Relaxed surfaces of Hf5Re3Hg3 (I4mm)

Miller indices refer to the conventional cell with roughly a = 3.3 Å, c = 38.7 Å. A slab's termination, or an adsorbate's site, needn't be the most stable one. Unless it was free, the lattice is the bulk crystal's, which may come from another functional.

A (001) slab with H added as an adsorbate (HHf20Hg12Re12), relaxed in r2SCAN with the first 24 atoms held:
45
Lattice="6.6174 0 0 0 6.6174 0 0 0 32.3617" pbc="T T F"
Hg 0 0 6.217
Hg 3.309 0 6.217
Hg 0 3.309 6.217
Hg 3.309 3.309 6.217
Hf 1.654 1.654 8.221
Hf 4.963 1.654 8.221
Hf 1.654 4.963 8.221
Hf 4.963 4.963 8.221
Re 0 0 9.705
Re 3.309 0 9.705
Re 0 3.309 9.705
Re 3.309 3.309 9.705
Hf 1.654 1.654 11.399
Hf 4.963 1.654 11.399
Hf 1.654 4.963 11.399
Hf 4.963 4.963 11.399
Re 0 0 13.058
Re 3.309 0 13.058
Re 0 3.309 13.058
Re 3.309 3.309 13.058
Hf 1.654 1.654 14.558
Hf 4.963 1.654 14.558
Hf 1.654 4.963 14.558
Hf 4.963 4.963 14.558
Hg 3.309 0.012 16.499
Hg 0 3.314 16.523
Hg 3.309 3.297 16.499
Hg 0 6.612 16.523
Hf 1.666 1.654 18.52
Hf 4.952 1.654 18.52
Hf 1.671 4.963 18.5
Hf 4.946 4.963 18.5
Re 0 3.315 20.049
Re 0 6.611 20.049
Re 3.309 3.311 20.069
Re 3.309 6.615 20.069
Hf 1.659 4.963 21.623
Hf 4.959 4.963 21.623
Hf 1.585 1.654 21.686
Hf 5.033 1.654 21.686
H 0 1.654 22.877
Hg 3.309 0.043 23.613
Hg 3.309 3.265 23.613
Hg 0 3.54 23.812
Hg 0 6.386 23.812

A (001) slab with H added as an adsorbate (HHf20Hg12Re12), relaxed in r2SCAN with the first 20 atoms held:
45
Lattice="6.6174 0 0 0 6.6174 0 0 0 32.3617" pbc="T T F"
Hg 0 0 6.242
Hg 3.309 0 6.242
Hg 0 3.309 6.242
Hg 3.309 3.309 6.242
Hf 1.654 1.654 8.24
Hf 4.963 1.654 8.24
Hf 1.654 4.963 8.24
Hf 4.963 4.963 8.24
Re 0 0 9.817
Re 3.309 0 9.817
Re 0 3.309 9.817
Re 3.309 3.309 9.817
Hf 1.654 1.654 11.388
Hf 4.963 1.654 11.388
Hf 1.654 4.963 11.388
Hf 4.963 4.963 11.388
Hg 0 0 13.371
Hg 3.309 0 13.371
Hg 0 3.309 13.371
Hg 3.309 3.309 13.371
Hf 1.653 1.654 15.326
Hf 4.965 1.654 15.326
Hf 1.656 4.963 15.331
Hf 4.962 4.963 15.331
Re 3.309 0.001 16.815
Re 0 3.312 16.812
Re 3.309 3.307 16.815
Re 0 6.614 16.812
Hf 1.661 1.654 18.476
Hf 4.956 1.654 18.476
Hf 1.659 4.963 18.493
Hf 4.959 4.963 18.493
Re 0 0.012 20.143
Re 0 3.296 20.143
Re 3.309 3.318 20.165
Re 3.309 6.608 20.165
Hf 1.675 1.654 21.624
Hf 4.943 1.654 21.624
Hf 1.581 4.963 21.697
Hf 5.036 4.963 21.697
H 0 4.963 22.957
Hg 3.309 3.336 23.624
Hg 3.309 6.59 23.624
Hg 0 0.229 23.801
Hg 0 3.08 23.801

A (001) slab with H added as an adsorbate (HHf20Hg12Re12), relaxed in r2SCAN with the first 20 atoms held:
45
Lattice="6.6174 0 0 0 6.6174 0 0 0 32.3617" pbc="T T F"
Hg 0 0 6.242
Hg 3.309 0 6.242
Hg 0 3.309 6.242
Hg 3.309 3.309 6.242
Hf 1.654 1.654 8.24
Hf 4.963 1.654 8.24
Hf 1.654 4.963 8.24
Hf 4.963 4.963 8.24
Re 0 0 9.817
Re 3.309 0 9.817
Re 0 3.309 9.817
Re 3.309 3.309 9.817
Hf 1.654 1.654 11.388
Hf 4.963 1.654 11.388
Hf 1.654 4.963 11.388
Hf 4.963 4.963 11.388
Hg 0 0 13.371
Hg 3.309 0 13.371
Hg 0 3.309 13.371
Hg 3.309 3.309 13.371
Hf 1.654 1.654 15.329
Hf 4.963 1.654 15.328
Hf 1.654 4.963 15.328
Hf 4.963 4.963 15.327
Re 0 0 16.819
Re 3.309 0 16.819
Re 0 3.309 16.819
Re 3.309 3.309 16.819
Hf 1.654 1.654 18.493
Hf 4.963 1.654 18.48
Hf 1.654 4.963 18.48
Hf 4.963 4.963 18.479
Re 0.001 0.001 20.173
Re 3.308 0.001 20.173
Re 0.001 3.308 20.173
Re 3.308 3.308 20.173
Hf 4.963 1.654 21.621
Hf 1.654 4.963 21.621
Hf 4.963 4.963 21.649
Hf 1.654 1.654 21.716
Hg 3.368 3.368 23.63
Hg 6.559 3.368 23.63
Hg 3.368 6.559 23.63
Hg 6.559 6.559 23.63
H 1.654 1.654 23.846
